Relaxed point defects in La2MgO4 (Cmce)

Each is one defect in a periodic cell, named by the atoms that it adds and removes. Nearby atoms may have rearranged, and its site needn't be the most stable one. Unless it was free, the lattice is the bulk crystal's, which may come from another functional.

N in place of one O atom (La24Mg12NO47, charge -1), relaxed in r2SCAN:
84
Lattice="0 0 -11.1994 8.2654 6.2348 -5.5997 8.2654 -6.2348 -5.5997" pbc="T T T"
O 15.143 -0.256 -20.995
Mg 13.775 0.021 -19.603
O 15.148 0.146 -18.196
O 12.404 0.241 -18.2
O 11.09 -2.182 -17.111
La 13.759 -1.724 -16.867
Mg 11.024 0.028 -16.802
Mg 8.264 6.171 -16.796
La 8.268 1.706 -16.729
La 13.814 1.699 -16.723
N 8.267 -4.025 -16.574
O 10.988 2.229 -16.461
O 6.875 -0.159 -15.39
O 9.652 -0.171 -15.392
O 15.145 -0.216 -15.402
O 12.399 -0.104 -15.4
O 5.592 -4.023 -14.347
O 10.92 -4.024 -14.346
O 8.273 2.214 -14.277
La 8.266 -4.486 -14.131
La 11.006 1.702 -14.051
Mg 8.265 -0.025 -13.994
Mg 13.77 -0.013 -14.001
La 5.522 1.702 -14.05
La 5.51 -1.724 -13.937
La 11.021 -1.723 -13.936
La 8.257 4.541 -13.926
O 8.253 -2.203 -13.662
O 5.425 4.014 -13.674
O 11.136 4.013 -13.675
O 15.15 0.042 -12.611
O 6.885 0.148 -12.6
O 9.649 0.143 -12.603
O 4.13 0.214 -12.601
O 12.404 0.218 -12.597
O 5.477 -2.227 -11.502
O 11.047 -2.228 -11.502
O 8.268 4.021 -11.522
La 2.788 -1.712 -11.263
La 13.743 -1.713 -11.263
La 8.266 -1.71 -11.244
Mg 5.506 0.05 -11.199
Mg 11.025 0.049 -11.2
La 2.634 1.735 -11.166
La 13.897 1.735 -11.168
Mg 8.265 6.228 -11.195
La 8.265 1.732 -11.144
O 8.264 -4.029 -10.858
O 5.622 2.221 -10.889
O 10.907 2.221 -10.89
O 1.383 -0.269 -9.793
O 6.883 -0.186 -9.803
O 9.643 -0.178 -9.806
O 4.136 -0.134 -9.798
O 12.39 -0.144 -9.795
O 5.626 -4.023 -8.677
O 10.912 -4.023 -8.673
O 8.262 2.215 -8.717
La 5.516 1.71 -8.474
La 11.015 1.711 -8.473
La 8.266 -4.489 -8.39
Mg 2.753 0.02 -8.403
Mg 8.264 -0.001 -8.404
La 5.499 -1.712 -8.34
La 11.022 -1.709 -8.339
La 8.266 4.537 -8.34
O 8.278 -2.175 -8.122
O 5.367 4.011 -8.121
O 11.148 4.011 -8.119
O 1.384 0.137 -6.994
O 4.127 0.245 -7.004
O 6.874 0.193 -7.014
O 9.657 0.193 -7.015
O 5.446 -2.181 -5.913
O 8.257 3.97 -5.93
La 2.77 -1.723 -5.667
La 8.264 -1.72 -5.676
Mg 5.505 0.027 -5.603
La 2.722 1.699 -5.523
O 5.524 2.23 -5.259
O 1.381 -0.208 -4.199
O 4.128 -0.113 -4.204
Mg 2.761 -0.016 -2.801
O 1.384 0.041 -1.407

N in place of one O atom (La24Mg12NO47, charge +1), loosely relaxed in r2SCAN:
84
Lattice="0 0 -11.1994 8.2654 6.2348 -5.5997 8.2654 -6.2348 -5.5997" pbc="T T T"
O 15.336 0.817 -21.134
Mg 13.786 0.18 -19.621
O 13.403 2.255 -19.541
O 15.198 0.197 -18.267
O 12.394 -0.112 -18.243
O 10.732 -2.284 -17.142
La 13.865 -1.693 -16.943
Mg 10.997 -0.123 -16.826
La 13.709 1.73 -16.782
La 8.227 1.666 -16.737
O 11.191 2.195 -16.56
N 7.755 -4.165 -16.18
O 12.404 -0.257 -15.461
O 6.902 -0.181 -15.405
O 9.637 -0.209 -15.407
O 15.144 -0.189 -15.449
O 10.918 -4.039 -14.284
O 8.464 2.179 -14.313
La 5.519 1.724 -14.091
La 10.985 1.687 -14.125
Mg 13.763 -0.062 -14.045
Mg 8.279 -0.024 -13.983
O 5.866 4.078 -13.959
La 5.555 -1.712 -13.881
La 11.05 -1.716 -13.936
La 8.332 4.463 -13.938
La 8.446 -4.441 -13.803
O 11.111 3.994 -13.736
O 8.18 -2.144 -13.595
O 12.342 0.169 -12.694
O 4.139 -0.004 -12.592
O 15.13 0.047 -12.618
O 9.644 0.104 -12.562
O 6.886 0.278 -12.607
O 11.127 -2.228 -11.474
O 8.223 4.003 -11.512
O 5.633 -2.196 -11.393
La 13.764 -1.794 -11.307
La 13.601 1.765 -11.313
La 2.783 -1.715 -11.232
La 8.258 -1.709 -11.222
Mg 5.532 0.017 -11.204
Mg 11.052 -0.045 -11.196
Mg 8.286 6.218 -11.207
La 2.832 1.696 -11.138
La 8.335 1.689 -11.143
O 8.364 -4.037 -10.976
O 5.343 2.244 -10.983
O 10.973 2.212 -10.886
O 12.576 -0.151 -9.912
O 1.368 -0.235 -9.801
O 9.709 -0.188 -9.754
O 4.155 -0.141 -9.794
O 6.923 -0.105 -9.812
O 5.58 -4.064 -8.689
O 8.169 2.214 -8.69
La 8.189 -4.567 -8.509
La 5.539 1.686 -8.462
La 5.503 -1.726 -8.382
La 11.008 -1.719 -8.351
Mg 2.772 -0.021 -8.404
Mg 8.28 -0.012 -8.382
La 11.008 1.75 -8.404
La 8.275 4.496 -8.337
O 8.299 -2.251 -8.107
O 5.422 3.981 -8.092
O 10.734 4.041 -8.017
O 1.439 0.049 -6.961
O 6.908 0.076 -6.987
O 4.146 0.231 -7.013
O 9.635 0.254 -6.986
O 5.383 -2.166 -5.983
O 8.156 4.07 -5.769
La 2.777 -1.701 -5.676
La 8.21 -1.819 -5.642
Mg 5.507 -0.05 -5.609
Mg 8.295 6.199 -5.648
La 2.814 1.697 -5.502
O 5.55 2.147 -5.329
O 4.131 -0.245 -4.19
O 1.365 -0.115 -4.172
O 3.028 2.221 -3.095
Mg 2.75 -0.019 -2.781
O 1.377 0.344 -1.392

N in place of one O atom (La24Mg12NO47, charge +3), loosely relaxed in r2SCAN:
84
Lattice="0 0 -11.1994 8.2654 6.2348 -5.5997 8.2654 -6.2348 -5.5997" pbc="T T T"
O 15.172 -0.221 -20.967
Mg 13.776 -0.003 -19.563
O 15.154 0.043 -18.192
O 12.382 0.363 -18.151
O 10.894 -2.129 -16.986
La 13.776 -1.745 -16.852
Mg 11.019 -0.02 -16.821
La 13.91 1.701 -16.746
O 8.297 -4.077 -16.515
O 10.524 2.107 -16.188
O 7.057 -0.172 -15.516
O 15.126 -0.207 -15.421
N 9.631 1.268 -15.39
O 12.244 -0.162 -15.308
O 8.726 2.109 -14.598
O 11.099 -4.063 -14.296
O 5.739 -4.017 -14.293
La 8.267 -4.49 -14.069
La 5.367 1.697 -14.052
Mg 8.282 -0.037 -13.998
Mg 13.771 -0.044 -14
O 8.503 -2.122 -13.854
La 11.109 -1.785 -13.855
La 5.492 -1.743 -13.937
La 8.355 4.577 -13.938
La 11.27 1.779 -13.719
O 5.324 4 -13.649
O 11.081 4.104 -13.645
O 6.887 0.218 -12.674
O 9.695 0.134 -12.643
O 4.105 0.164 -12.585
O 15.174 0.212 -12.629
O 12.483 0.049 -12.497
O 8.287 3.948 -11.557
O 5.42 -2.237 -11.534
O 10.973 -2.242 -11.442
La 2.757 -1.674 -11.273
La 8.324 -1.731 -11.274
La 13.806 -1.709 -11.223
Mg 11.041 -0.056 -11.17
Mg 5.515 -0.005 -11.234
Mg 8.271 6.186 -11.212
La 2.71 1.729 -11.136
La 8.252 1.669 -11.086
La 13.847 1.686 -11.092
O 8.169 -4.036 -10.972
O 11.063 2.183 -10.986
O 5.534 2.204 -10.902
O 6.919 -0.22 -9.882
O 1.393 -0.21 -9.81
O 4.131 -0.169 -9.824
O 9.646 -0.169 -9.8
O 12.383 -0.13 -9.729
O 11.048 -4.056 -8.667
O 5.491 -4.05 -8.709
O 8.288 2.172 -8.627
La 8.262 -4.563 -8.464
La 5.442 1.692 -8.503
La 10.973 1.659 -8.518
La 5.496 -1.712 -8.381
Mg 8.25 -0.097 -8.43
Mg 2.771 -0.002 -8.394
La 11.019 -1.757 -8.342
La 8.236 4.521 -8.344
O 8.28 -2.257 -8.144
O 5.497 4.002 -8.101
O 11.097 3.956 -8.061
O 6.792 0.073 -7.12
O 1.343 0.15 -7.039
O 4.102 0.166 -6.954
O 9.575 0.095 -6.938
O 8.133 4.09 -5.974
O 5.555 -2.242 -5.903
La 8.006 1.77 -5.877
La 8.189 -1.798 -5.752
La 2.77 -1.714 -5.65
Mg 5.517 -0.069 -5.602
Mg 8.259 6.205 -5.609
La 2.772 1.67 -5.544
O 5.506 2.189 -5.288
O 1.383 -0.165 -4.212
O 4.18 -0.196 -4.159
Mg 2.747 -0.044 -2.795
O 1.399 0.087 -1.383

N in place of one O atom (La24Mg12NO47, atomic moments summing to 0.7 μB), loosely relaxed in r2SCAN:
84
Lattice="0 0 -11.1994 8.2654 6.2348 -5.5997 8.2654 -6.2348 -5.5997" pbc="T T T"
O 15.159 -0.18 -20.999
Mg 13.777 0.034 -19.604
O 12.398 0.248 -18.204
O 15.153 0.157 -18.194
O 11.148 -2.191 -17.112
La 13.746 -1.718 -16.866
Mg 11.023 0.024 -16.801
N 8.266 -3.981 -16.681
La 8.268 1.734 -16.727
La 13.808 1.703 -16.724
O 10.92 2.224 -16.472
O 6.883 -0.184 -15.402
O 9.64 -0.211 -15.406
O 15.148 -0.208 -15.396
O 12.398 -0.088 -15.398
O 5.572 -4.013 -14.331
O 10.908 -4.013 -14.331
O 8.279 2.21 -14.285
La 8.269 -4.512 -14.051
La 5.53 1.707 -14.058
La 10.993 1.707 -14.059
Mg 8.264 -0.044 -14.002
Mg 13.776 0.012 -13.996
La 5.505 -1.72 -13.941
La 11.029 -1.719 -13.944
La 8.254 4.534 -13.91
O 8.239 -2.228 -13.664
O 5.472 4.029 -13.699
O 11.11 4.027 -13.698
O 6.886 0.144 -12.604
O 9.645 0.136 -12.608
O 15.156 0.122 -12.587
O 4.135 0.215 -12.603
O 12.397 0.221 -12.601
O 5.426 -2.217 -11.489
O 11.082 -2.216 -11.494
O 8.277 4.019 -11.515
La 2.799 -1.722 -11.261
La 13.732 -1.722 -11.262
La 8.266 -1.704 -11.243
Mg 5.509 0.029 -11.203
Mg 11.021 0.026 -11.203
La 2.727 1.723 -11.158
La 13.8 1.723 -11.157
Mg 8.264 6.221 -11.188
La 8.264 1.723 -11.149
O 8.264 -4.024 -10.901
O 5.593 2.223 -10.888
O 10.948 2.223 -10.89
O 1.369 -0.208 -9.798
O 6.882 -0.182 -9.806
O 9.645 -0.166 -9.808
O 4.132 -0.107 -9.801
O 12.395 -0.133 -9.799
O 5.611 -4.014 -8.695
O 10.947 -4.014 -8.694
O 8.254 2.209 -8.705
La 5.534 1.712 -8.467
La 11.005 1.713 -8.467
La 8.264 -4.48 -8.4
Mg 2.75 0.03 -8.404
Mg 8.265 -0.007 -8.414
La 8.269 4.53 -8.371
La 5.487 -1.713 -8.346
La 11.033 -1.71 -8.344
O 8.28 -2.173 -8.139
O 5.409 4.022 -8.104
O 11.085 4.022 -8.1
O 1.375 0.145 -6.996
O 6.892 0.143 -6.999
O 9.638 0.143 -7
O 4.13 0.255 -7.006
O 5.418 -2.187 -5.913
O 8.249 4 -5.937
La 2.778 -1.716 -5.667
La 8.252 -1.667 -5.722
Mg 5.502 0.029 -5.602
Mg 8.264 6.054 -5.607
La 2.723 1.705 -5.524
O 5.582 2.224 -5.272
O 1.378 -0.193 -4.193
O 4.128 -0.111 -4.2
Mg 2.753 0.011 -2.796
O 1.375 0.126 -1.383

N in place of one O atom (La24Mg12NO47, charge +2, atomic moments summing to 0.7 μB), loosely relaxed in r2SCAN:
84
Lattice="0 0 -11.1994 8.2654 6.2348 -5.5997 8.2654 -6.2348 -5.5997" pbc="T T T"
Mg 13.758 0.154 -19.596
O 13.411 2.239 -19.539
O 15.219 0.18 -18.304
O 12.38 -0.112 -18.243
O 10.731 -2.278 -17.131
La 13.841 -1.707 -16.924
Mg 11.008 -0.076 -16.82
La 13.715 1.717 -16.787
La 8.206 1.697 -16.733
O 11.194 2.18 -16.557
N 7.803 -4.134 -16.218
O 7.149 -5.204 -15.616
O 12.408 -0.262 -15.465
O 15.134 -0.161 -15.452
O 6.905 -0.166 -15.41
O 9.64 -0.192 -15.402
O 10.939 -4.045 -14.262
O 8.452 2.171 -14.296
La 5.515 1.717 -14.07
La 10.973 1.681 -14.111
La 11.044 -1.703 -13.953
Mg 13.762 -0.067 -14.045
Mg 8.269 -0.031 -13.981
O 5.854 4.083 -13.953
La 5.55 -1.718 -13.884
La 8.329 4.437 -13.888
La 8.508 -4.446 -13.731
O 11.102 3.991 -13.732
O 8.143 -2.167 -13.618
O 12.323 0.148 -12.71
O 4.117 -0.018 -12.573
O 9.625 0.068 -12.554
O 15.108 0.057 -12.577
O 6.874 0.262 -12.606
O 11.15 -2.234 -11.469
O 8.203 4.004 -11.464
O 5.612 -2.208 -11.368
La 13.544 1.754 -11.397
La 13.717 -1.815 -11.32
La 2.802 -1.733 -11.222
La 8.245 -1.7 -11.217
Mg 11.046 -0.063 -11.197
Mg 5.523 0.013 -11.2
La 8.33 1.683 -11.152
Mg 8.281 6.201 -11.196
La 2.838 1.704 -11.12
O 8.369 -4.045 -11.022
O 5.327 2.237 -10.983
O 10.988 2.2 -10.905
O 12.618 -0.131 -9.941
O 1.313 -0.236 -9.774
O 4.142 -0.151 -9.789
O 6.916 -0.098 -9.813
O 9.723 -0.179 -9.745
O 5.567 -4.067 -8.653
O 8.185 2.202 -8.693
La 8.182 -4.574 -8.523
La 5.516 1.676 -8.455
La 5.507 -1.728 -8.373
Mg 2.765 -0.055 -8.397
Mg 8.277 0.023 -8.398
La 11.008 1.754 -8.401
La 8.255 4.473 -8.387
La 10.995 -1.732 -8.347
O 8.312 -2.254 -8.134
O 5.448 3.983 -8.12
O 10.707 4.047 -8.009
O 6.901 0.066 -6.995
O 4.143 0.211 -7.008
O 9.613 0.226 -6.968
O 1.444 0.023 -6.938
O 5.376 -2.177 -5.946
O 8.133 4.061 -5.778
La 2.789 -1.708 -5.652
La 8.262 -1.674 -5.697
Mg 8.3 6.076 -5.668
Mg 5.502 -0.052 -5.601
La 2.816 1.683 -5.493
O 5.556 2.137 -5.331
O 4.124 -0.235 -4.175
O 1.352 -0.111 -4.15
O 3.023 2.216 -3.091
Mg 2.735 -0.012 -2.761
O 1.347 0.411 -1.364

Ba in place of one La atom (BaLa23Mg12O48, charge -1), relaxed in r2SCAN:
84
Lattice="0 0 -11.1994 8.2654 6.2348 -5.5997 8.2654 -6.2348 -5.5997" pbc="T T T"
O 15.134 -0.334 -21.016
Mg 13.769 -0.053 -19.603
O 12.392 0.129 -18.196
O 15.103 0.045 -18.15
O 10.843 -2.22 -17.068
La 13.795 -1.717 -16.851
Mg 8.262 -6.23 -16.795
Mg 11.02 0.02 -16.802
La 8.236 1.719 -16.745
La 13.768 1.699 -16.733
O 11.216 2.224 -16.52
O 6.88 -0.264 -15.393
O 12.396 -0.235 -15.401
O 15.154 -0.086 -15.383
O 9.641 0.017 -15.412
O 8.095 2.274 -14.351
O 5.401 -4.019 -14.317
La 5.543 1.729 -14.069
La 11.069 1.713 -14.076
Ba 8.247 -4.459 -14.013
Mg 8.27 0.042 -13.992
Mg 13.775 -0.029 -13.999
La 5.454 -1.697 -13.941
La 10.972 -1.711 -13.948
La 8.309 4.562 -13.924
O 5.317 3.994 -13.671
O 10.92 3.997 -13.707
O 8.509 -1.997 -13.637
O 4.136 0.141 -12.597
O 15.144 0.065 -12.591
O 6.885 0.234 -12.597
O 12.398 0.162 -12.606
O 9.662 0.33 -12.598
O 5.715 -2.234 -11.548
O 11.069 -2.213 -11.529
O 8.139 3.994 -11.464
La 2.72 -1.714 -11.266
La 8.262 -1.718 -11.258
La 13.725 -1.708 -11.276
Mg 5.519 0.003 -11.199
Mg 11.019 0.051 -11.2
Mg 8.267 6.209 -11.179
La 2.8 1.702 -11.132
La 8.281 1.711 -11.123
La 13.802 1.728 -11.148
O 8.375 -4.038 -10.891
O 5.365 2.197 -10.892
O 10.994 2.222 -10.851
O 4.15 -0.29 -9.803
O 9.642 -0.2 -9.814
O 12.39 -0.153 -9.806
O 1.417 -0.118 -9.834
O 6.887 -0.093 -9.798
O 5.473 -4.024 -8.681
O 10.931 -4.023 -8.713
O 2.933 2.212 -8.72
O 8.272 2.208 -8.678
La 5.491 1.726 -8.459
La 11.071 1.727 -8.454
La 8.265 -4.519 -8.414
Mg 2.768 -0.016 -8.402
Mg 8.276 0.036 -8.409
La 5.552 -1.698 -8.341
La 11.02 -1.713 -8.341
La 8.241 4.514 -8.34
O 8.205 -2.194 -8.136
O 5.607 4.019 -8.123
O 11.135 4.041 -8.104
O 6.907 0.113 -6.985
O 4.156 0.167 -7.018
O 9.655 0.188 -7.014
O 1.436 0.048 -6.93
O 5.372 -2.213 -5.912
O 8.474 3.992 -5.935
La 2.793 -1.714 -5.652
La 8.293 -1.704 -5.697
Mg 5.513 -0.003 -5.602
O 8.051 -4.01 -5.523
La 2.71 1.701 -5.528
O 5.616 2.203 -5.333
O 1.368 -0.25 -4.173
O 4.129 -0.072 -4.207
Mg 2.749 0.013 -2.8
O 1.379 0.196 -1.404

Ba in place of one La atom (BaLa23Mg12O48, charge +1), loosely relaxed in r2SCAN:
84
Lattice="0 0 -11.1994 8.2654 6.2348 -5.5997 8.2654 -6.2348 -5.5997" pbc="T T T"
O 15.13 -0.189 -20.978
Mg 13.737 0.04 -19.591
O 12.375 0.306 -18.186
O 15.071 -0.006 -18.132
O 11.213 -2.172 -17.26
La 13.744 -1.704 -16.88
Mg 8.244 -6.164 -16.775
Mg 11.012 0.037 -16.783
La 13.773 1.716 -16.682
La 8.264 1.766 -16.737
O 10.849 2.221 -16.39
O 6.9 -0.513 -15.353
O 9.631 -0.258 -15.364
O 15.141 -0.176 -15.362
O 12.396 -0.042 -15.373
O 10.057 -3.255 -14.966
O 5.392 -3.961 -14.302
O 8.222 2.159 -14.188
O 11.025 -4.013 -14.105
Mg 8.236 0.109 -14.012
Mg 13.79 0.053 -13.976
La 5.464 1.773 -14.035
La 10.965 1.774 -14.037
Ba 8.093 -4.419 -13.944
La 5.281 -1.663 -13.904
La 8.236 4.599 -13.921
La 11.216 -1.56 -13.831
O 5.42 4.049 -13.764
O 11.099 4.075 -13.781
O 6.922 -0.208 -12.591
O 9.619 -0.045 -12.611
O 15.134 -0.001 -12.576
O 4.138 0.158 -12.608
O 12.389 0.273 -12.586
O 8.274 4.013 -11.451
O 5.255 -2.237 -11.363
O 11.055 -2.204 -11.359
La 2.699 -1.711 -11.195
La 13.796 -1.696 -11.188
Mg 5.507 -0.057 -11.196
Mg 11.006 0.078 -11.184
La 2.809 1.727 -11.209
La 13.783 1.781 -11.167
Mg 8.233 6.21 -11.168
La 8.238 1.755 -11.13
O 8.174 -3.978 -11.002
La 8.318 -1.645 -10.998
O 5.629 2.178 -11.03
O 10.825 2.215 -10.984
O 6.868 -0.181 -9.766
O 1.368 -0.097 -9.797
O 12.383 -0.082 -9.803
O 4.119 -0.011 -9.787
O 9.633 -0.04 -9.778
O 11.137 -4.03 -8.665
O 5.642 -4.012 -8.616
O 8.114 2.217 -8.644
La 5.584 1.708 -8.463
La 11.018 1.72 -8.459
La 8.207 -4.498 -8.392
La 11.067 -1.72 -8.389
Mg 2.724 0.005 -8.382
Mg 8.262 0.037 -8.372
O 8.423 -2.171 -8.292
La 5.415 -1.706 -8.346
La 8.26 4.555 -8.32
O 5.383 4.018 -8.088
O 10.958 4.061 -8.121
O 6.888 0.035 -6.968
O 9.63 0.206 -6.978
O 4.124 0.388 -7.005
O 1.378 0.028 -6.945
O 5.179 -2.178 -5.987
O 8.338 4.026 -5.879
O 7.947 -3.96 -5.693
La 8.344 -1.682 -5.748
La 2.704 -1.718 -5.649
Mg 5.504 -0.053 -5.579
La 2.7 1.699 -5.502
O 5.749 2.19 -5.201
O 1.336 -0.064 -4.159
O 4.103 -0.101 -4.2
Mg 2.718 0.065 -2.787
O 1.378 0.248 -1.365

Sb in place of one O atom (La24Mg12O47Sb, charge +1), loosely relaxed in r2SCAN:
84
Lattice="0 0 -11.1994 8.2654 6.2348 -5.5997 8.2654 -6.2348 -5.5997" pbc="T T T"
O 15.1 -0.811 -20.963
Mg 13.79 -0.105 -19.621
O 13.487 -2.255 -19.127
O 15.158 0.052 -18.201
O 12.401 0.311 -18.237
O 11.205 -2.074 -16.995
Sb 8.382 -4.224 -16.866
La 13.706 -1.685 -16.794
Mg 11.059 0.117 -16.798
La 13.74 1.719 -16.751
La 8.225 1.833 -16.714
Mg 8.198 5.65 -16.722
O 11.119 2.237 -16.462
O 6.89 -0.193 -15.404
O 9.646 -0.066 -15.404
O 15.127 -0.093 -15.412
O 12.4 -0.023 -15.388
O 5.701 -4.062 -14.357
O 8.216 2.22 -14.299
O 10.925 -4.071 -14.217
La 5.491 1.753 -14.056
La 5.534 -1.718 -14.001
La 10.994 -1.724 -13.998
Mg 8.251 0.035 -13.989
Mg 13.773 -0.016 -13.988
La 11.03 1.716 -14.05
O 13.508 -2.243 -13.874
La 8.315 4.497 -13.79
La 8.294 -4.469 -13.741
O 8.293 -2.168 -13.667
O 11.191 4.002 -13.601
O 15.127 -0.288 -12.577
O 4.077 0.175 -12.562
O 6.84 0.164 -12.63
O 9.61 0.217 -12.591
O 12.354 0.181 -12.621
O 5.451 -2.211 -11.547
O 10.968 -2.177 -11.482
La 2.831 -1.747 -11.274
La 13.567 -1.724 -11.327
O 8.327 4.035 -11.281
La 8.302 -1.652 -11.223
Mg 5.515 -0.091 -11.215
Mg 10.98 0.042 -11.207
La 13.547 1.748 -11.163
Mg 8.259 6.164 -11.172
O 8.246 -4.012 -11.13
La 8.188 1.713 -11.119
La 3.086 1.8 -11.039
O 5.548 2.21 -10.906
O 11.096 2.232 -10.883
O 6.877 -0.174 -9.831
O 4.158 -0.13 -9.764
O 12.383 -0.128 -9.806
O 9.651 0.037 -9.802
O 1.361 -0.467 -9.742
O 11.077 -3.991 -8.751
La 8.193 -4.423 -8.691
O 8.07 2.191 -8.682
O 5.643 -4.013 -8.618
Mg 8.256 0.028 -8.453
La 11.003 1.727 -8.47
La 8.258 4.49 -8.478
O 8.424 -2.115 -8.425
Mg 2.747 -0.034 -8.384
La 5.545 1.704 -8.441
La 5.477 -1.713 -8.278
La 11.018 -1.734 -8.314
O 10.986 4.108 -8.206
O 6.888 0.054 -7.011
O 4.137 0.237 -6.982
O 9.625 0.241 -6.986
O 1.406 0.088 -6.926
O 8.707 3.894 -6.18
O 5.312 -2.169 -5.8
La 8.344 -1.349 -5.737
La 2.809 -1.699 -5.572
Mg 5.5 0.034 -5.585
La 2.759 1.708 -5.56
O 5.665 2.209 -5.372
O 4.136 -0.041 -4.169
O 1.334 -0.024 -4.117
Mg 2.734 0.141 -2.771
O 1.214 0.587 -1.168

Sb in place of one O atom (La24Mg12O47Sb, charge +3), loosely relaxed in r2SCAN:
84
Lattice="0 0 -11.1994 8.2654 6.2348 -5.5997 8.2654 -6.2348 -5.5997" pbc="T T T"
O 15.106 -0.599 -21.029
Mg 13.777 -0.111 -19.625
O 13.542 -2.239 -19.15
O 15.157 0.062 -18.235
O 12.385 0.266 -18.242
O 11.265 -2.102 -16.905
La 13.731 -1.705 -16.792
Mg 11.056 0.125 -16.79
La 13.699 1.718 -16.826
La 8.22 1.87 -16.732
La 8.318 -1.297 -16.649
O 11.144 2.241 -16.529
O 15.111 -0.146 -15.469
O 12.398 -0.016 -15.389
O 9.649 0.086 -15.367
O 6.834 -0.051 -15.349
O 5.728 -4.075 -14.353
O 8.122 2.275 -14.302
La 5.476 1.748 -14.077
La 11.051 1.728 -14.056
La 5.471 -1.713 -14.029
La 11.034 -1.721 -14.026
Mg 13.762 -0.044 -14.005
Mg 8.241 0.164 -13.962
O 13.586 -2.21 -13.856
O 8.339 -2.14 -13.87
La 8.24 -4.488 -13.824
La 8.317 4.526 -13.85
O 10.958 4.056 -13.74
O 15.199 -0.233 -12.678
O 6.883 0.125 -12.564
O 4.109 0.187 -12.58
O 12.37 0.186 -12.604
O 9.607 0.271 -12.572
O 5.352 -2.237 -11.664
O 10.979 -2.166 -11.593
La 8.334 -1.641 -11.405
O 8.33 4.026 -11.361
La 2.858 -1.763 -11.316
La 13.569 -1.695 -11.333
O 8.238 -3.996 -11.161
Mg 5.556 -0.172 -11.173
Mg 10.961 0.003 -11.181
Mg 8.255 6.127 -11.236
La 8.192 1.742 -11.133
La 13.554 1.714 -11.112
La 3.19 1.746 -10.975
O 5.646 2.147 -10.818
O 11.035 2.205 -10.842
O 4.153 -0.194 -9.77
O 12.36 -0.135 -9.792
O 1.257 0.073 -9.831
O 6.914 -0.543 -9.742
O 9.617 -0.23 -9.738
O 11.185 -3.961 -8.871
La 8.055 -4.578 -8.83
O 5.632 -4.016 -8.655
O 8.111 2.129 -8.682
O 2.896 2.18 -8.566
La 10.991 1.693 -8.452
La 8.265 4.449 -8.48
Mg 2.723 0.003 -8.407
Mg 8.23 0.098 -8.403
La 5.496 1.74 -8.344
La 11.054 -1.767 -8.208
La 5.416 -1.703 -8.227
O 10.949 4.082 -8.187
O 8.596 -2.747 -7.396
O 6.895 -0.015 -6.965
O 1.38 0.137 -6.973
O 4.115 0.119 -6.986
O 9.595 0.188 -6.944
O 8.716 3.969 -6.098
Sb 8.523 -4.123 -5.853
O 5.303 -2.212 -5.733
La 2.766 -1.693 -5.577
Mg 5.474 0.028 -5.583
La 2.762 1.74 -5.627
Mg 8.19 5.747 -5.6
O 5.622 2.219 -5.514
O 4.096 -0.075 -4.193
O 1.303 -0.054 -4.136
Mg 2.726 0.221 -2.793
O 1.276 0.736 -1.29

Sb in place of one O atom (La24Mg12O47Sb, atomic moments summing to 0.6 μB), loosely relaxed in r2SCAN:
84
Lattice="0 0 -11.1994 8.2654 6.2348 -5.5997 8.2654 -6.2348 -5.5997" pbc="T T T"
O 15.119 -0.7 -20.989
Mg 13.792 -0.076 -19.625
O 15.169 0.115 -18.213
O 12.417 0.225 -18.212
O 11.167 -2.115 -17.025
La 13.697 -1.698 -16.815
Mg 11.068 0.124 -16.797
Mg 8.252 5.758 -16.774
Sb 8.182 -4.084 -16.663
La 13.764 1.716 -16.729
La 8.213 1.827 -16.701
O 11.155 2.239 -16.486
O 6.89 -0.206 -15.398
O 9.658 -0.069 -15.401
O 15.141 -0.121 -15.401
O 12.398 -0.045 -15.382
O 10.893 -4.067 -14.252
O 5.416 -4.044 -14.308
O 8.249 2.23 -14.303
La 11.007 1.72 -14.058
La 5.528 -1.727 -13.984
La 10.998 -1.733 -13.99
Mg 8.26 0.005 -13.976
Mg 13.778 -0.014 -13.992
La 5.504 1.729 -14.034
O 13.486 -2.24 -13.846
La 8.302 4.522 -13.842
La 8.355 -4.444 -13.675
O 8.281 -2.152 -13.562
O 5.297 3.983 -13.565
O 11.174 4.01 -13.629
O 15.136 -0.238 -12.595
O 4.149 0.132 -12.604
O 6.878 0.225 -12.605
O 9.633 0.21 -12.602
O 12.355 0.18 -12.621
O 5.537 -2.207 -11.518
O 11.005 -2.192 -11.469
O 8.3 4.038 -11.357
La 2.815 -1.718 -11.3
La 13.626 -1.713 -11.324
La 8.272 -1.674 -11.174
Mg 5.529 -0.044 -11.212
Mg 10.975 -0.012 -11.212
La 13.481 1.77 -11.164
Mg 8.256 6.163 -11.171
O 8.269 -4.029 -11.059
La 2.942 1.735 -11.136
La 8.249 1.72 -11.137
O 5.474 2.207 -10.916
O 11.028 2.227 -10.909
O 1.38 -0.427 -9.755
O 12.382 -0.154 -9.818
O 4.145 -0.137 -9.794
O 6.874 -0.148 -9.812
O 9.651 -0.005 -9.802
O 11.047 -4.003 -8.682
O 8.073 2.218 -8.701
O 5.627 -4.022 -8.621
La 8.269 -4.483 -8.55
Mg 8.262 0.082 -8.453
La 5.516 1.711 -8.477
La 11.079 1.725 -8.462
O 8.421 -2.122 -8.37
Mg 2.758 -0.018 -8.397
La 8.311 4.525 -8.435
La 5.471 -1.718 -8.302
La 11.031 -1.721 -8.315
O 11.047 4.068 -8.235
O 6.882 0.083 -7.018
O 4.136 0.285 -6.997
O 9.651 0.275 -7.004
O 1.412 0.094 -6.94
O 8.624 3.891 -6.103
O 5.213 -2.138 -5.858
La 8.364 -1.305 -5.773
La 2.786 -1.69 -5.608
Mg 5.494 0.033 -5.594
La 2.771 1.704 -5.516
O 5.676 2.221 -5.329
O 1.372 -0.056 -4.174
O 4.138 -0.026 -4.184
Mg 2.751 0.053 -2.778
O 1.369 0.188 -1.343
